Relaxed point defects in Y2TbAu2As4 (C2/m)

Each is one defect in a periodic cell, named by the atoms that it adds and removes. Nearby atoms may have rearranged, and its site needn't be the most stable one. Unless it was free, the lattice is the bulk crystal's, which may come from another functional.

One Tb vacancy (As32Au16Tb7Y16), relaxed in r2SCAN:
71
Lattice="-1.7695 0 13.3626 5.564 -8.4331 13.3971 5.564 8.4331 13.3971" pbc="T T T"
As -0.035 0 4.959
Au 1.165 -2.102 5.594
Au 1.165 2.102 5.594
Au 0.717 0 7.768
As 1.934 -2.098 8.394
As 1.934 2.098 8.394
Y 3.121 -4.193 10.1
Y 3.154 0 10.104
Y 3.121 4.193 10.1
As 4.302 -6.263 11.703
As 4.359 -2.106 11.739
As 0.755 0 11.69
As 4.359 2.106 11.739
As 4.302 6.263 11.703
Tb 5.564 -4.263 13.397
Tb 1.86 -2.089 13.381
Tb 5.564 0 13.397
Tb 1.86 2.089 13.381
Tb 5.564 4.263 13.397
As 3.123 -4.222 15.039
As 3.116 0 15.044
As 3.123 4.222 15.039
Y 4.354 -6.362 16.614
Y 0.62 0 16.6
Y 4.354 6.362 16.614
Y 4.333 -2.117 16.681
Y 4.333 2.117 16.681
As 5.54 -4.212 18.382
As 1.862 -2.124 18.38
As 5.528 0 18.387
As 1.862 2.124 18.38
As 5.54 4.212 18.382
Au 3.055 0 18.932
Au 3.087 -4.248 18.976
Au 6.733 -2.098 19.044
Au 6.733 2.098 19.044
Au 3.087 4.248 18.976
Au 2.626 -2.098 21.113
Au 2.626 2.098 21.113
Au 6.272 -4.248 21.181
Au 6.303 0 21.225
Au 6.272 4.248 21.181
As 3.819 -4.212 21.775
As 7.497 -2.124 21.776
As 3.831 0 21.77
As 7.497 2.124 21.776
As 3.819 4.212 21.775
Y 5.004 -6.362 23.543
Y 5.026 -2.117 23.476
Y 5.026 2.117 23.476
Y 5.004 6.362 23.543
Y 8.738 0 23.557
As 6.236 -4.222 25.118
As 6.243 0 25.113
As 6.236 4.222 25.118
Tb 7.498 -2.089 26.776
Tb 7.498 2.089 26.776
As 4.999 -2.106 28.418
As 4.999 2.106 28.418
As 5.056 -6.263 28.454
As 8.604 0 28.467
As 5.056 6.263 28.454
Y 6.238 -4.193 30.056
Y 6.205 0 30.053
Y 6.238 4.193 30.056
As 7.424 -2.098 31.763
As 7.424 2.098 31.763
Au 8.641 0 32.389
Au 8.193 -2.102 34.562
Au 8.193 2.102 34.562
As 9.394 0 35.198
